Relaxed structures from a DFT study of gaseous AlMe(NH2)2; name: diamido(methyl)aluminium

They can include metastable forms and fragments. An ion may have rearranged or come apart. Learned potentials proposed many of the starting structures.

The neutral form of AlMe(NH2)2 (1 Al, 1 C, 7 H and 2 N atoms, singlet), relaxed in ωB97X-D3(BJ):
11
pbc="F F F"
Al 0.189 0.105 0.036
C -1.471 -0.866 -0.286
H -2.331 -0.324 0.122
H -1.659 -1.001 -1.355
H -1.463 -1.857 0.176
N 1.369 -0.475 1.231
H 1.256 -1.317 1.772
H 2.239 -0.027 1.471
N 0.551 1.598 -0.858
H 1.379 2.162 -0.759
H -0.06 2.003 -1.549

The cation of AlMe(NH2)2 (1 Al, 1 C, 7 H and 2 N atoms, charge +1, doublet), relaxed in ωB97X-D3(BJ):
11
pbc="F F F"
Al 0.084 -0.131 0.143
C -1.598 -0.908 -0.329
H -2.425 -0.227 -0.111
H -1.639 -1.15 -1.395
H -1.771 -1.831 0.229
N 1.475 -0.394 1.171
H 1.582 -1.185 1.792
H 2.289 0.198 1.251
N 0.564 1.54 -0.743
H 1.431 2.052 -0.566
H 0.007 2.036 -1.442
